Relaxed point defects in Gd3Pd (Pnma)

Each is one defect in a periodic cell, named by the atoms that it adds and removes. Nearby atoms may have rearranged, and its site needn't be the most stable one. Unless it was free, the lattice is the bulk crystal's, which may come from another functional.

One interstitial H atom (Gd12HPd4, net moment 95.3 μB), relaxed in r2SCAN with the lattice free:
17
Lattice="-0.0101 0.0041 6.4441 7.1465 0.0049 -0.012 0.0068 10.0927 0.0063" pbc="T T T"
Pd 4.382 7.472 0.543
Gd 0.325 2.437 1.067
Gd 2.254 5.593 1.086
Gd 2.269 9.425 1.08
H 1.879 1.234 2.22
Gd 3.84 2.419 2.232
Gd 5.842 5.586 2.2
Gd 5.801 9.363 2.208
Pd 0.812 7.512 2.723
Pd 6.309 2.462 3.79
Gd 1.309 0.56 4.266
Gd 1.285 4.375 4.314
Gd 3.272 7.509 4.264
Gd 4.874 0.547 5.425
Gd 4.883 4.359 5.43
Gd 6.845 7.493 5.467
Pd 2.768 2.478 5.87
